Relaxed structures: Fm-3m LiBr(100) on Fm-3m LaN(100)

1 cell of LiBr(100) on 1 of LaN(100), with [01-1] along [011]; the film is strained by −2.8% and −2.8% in the plane and +2.2% along its normal. The learned potential PET-MAD placed the film on the substrate, for up to three pairs of terminations. DFT then relaxed up to 6 Å on each side of the interface, with the rest of the substrate held and the rest of the film rigid, and the same atoms of each slab alone.

The interface (7 Br, 9 La, 7 Li and 9 N atoms), relaxed in r2SCAN+rVV10:
32
Lattice="3.7406 0 0 0 3.7406 0 0 0 53.76" pbc="T T F"
La 0.002 0.002 6.599
N 1.864 1.858 6.692
N 3.737 0.003 9.044
La 1.873 1.87 9.126
La 0 0 11.72
N 1.87 1.87 11.72
N 0 0 14.365
La 1.87 1.87 14.365
La 0 0 17.01
N 1.87 1.87 17.01
N 0 0 19.655
La 1.87 1.87 19.655
La 0 0 22.3
N 1.87 1.87 22.3
N 3.736 0.009 25
La 1.874 1.863 24.959
N 1.833 1.938 27.469
La 0.01 3.721 27.534
Li 1.846 1.913 29.935
Br 3.705 0.062 30.58
Br 1.83 1.939 33.353
Li 3.701 0.07 33.455
Br 3.697 0.074 36.183
Li 1.827 1.944 36.183
Li 3.697 0.074 38.964
Br 1.827 1.944 38.964
Br 3.697 0.074 41.744
Li 1.827 1.944 41.744
Br 1.835 1.941 44.473
Li 3.711 0.078 44.572
Li 1.823 1.944 47.048
Br 3.693 0.069 47.309

The strained slab of Fm-3m LiBr(100) alone (7 Br and 7 Li atoms), relaxed in r2SCAN+rVV10:
14
Lattice="3.7406 0 0 0 3.7406 0 0 0 30.24" pbc="T T F"
Br 3.683 0.083 6.771
Li 1.811 1.957 7.04
Li 3.686 0.1 9.487
Br 1.816 1.965 9.616
Br 3.683 0.095 12.344
Li 1.813 1.965 12.344
Li 3.683 0.095 15.125
Br 1.813 1.965 15.125
Br 3.683 0.095 17.905
Li 1.813 1.965 17.905
Br 1.821 1.962 20.634
Li 3.697 0.099 20.733
Li 1.809 1.965 23.209
Br 3.679 0.09 23.47
